Relaxed structures from a DFT study of a free-standing 0.45 nm thick (100) film of RhAl (Pm-3m); 3 atomic layers, both faces Al-terminated

They can include metastable forms, forms that only their symmetry keeps from distorting, and reference structures, such as a clean host or a free molecule. Many lattices were held, and may come from another functional.

A film (2 Al and 1 Rh atoms), relaxed in PBEsol:
3
Lattice="2.9774 0 0 0 2.9774 0 0 0 18" pbc="T T F"
Al 1.489 1.489 7.505
Rh 0 0 9
Al 1.489 1.489 10.495

A film (2 Al and 1 Rh atoms), relaxed in r2SCAN:
3
Lattice="2.9774 0 0 0 2.9774 0 0 0 18" pbc="T T F"
Al 1.489 1.489 7.509
Rh 0 0 9
Al 1.489 1.489 10.491

A film (2 Al and 1 Rh atoms, net moment 1 μB), relaxed in r2SCAN:
3
Lattice="2.9774 0 0 0 2.9774 0 0 0 18" pbc="T T F"
Al 1.489 1.489 7.538
Rh 0 0 9
Al 1.489 1.489 10.462
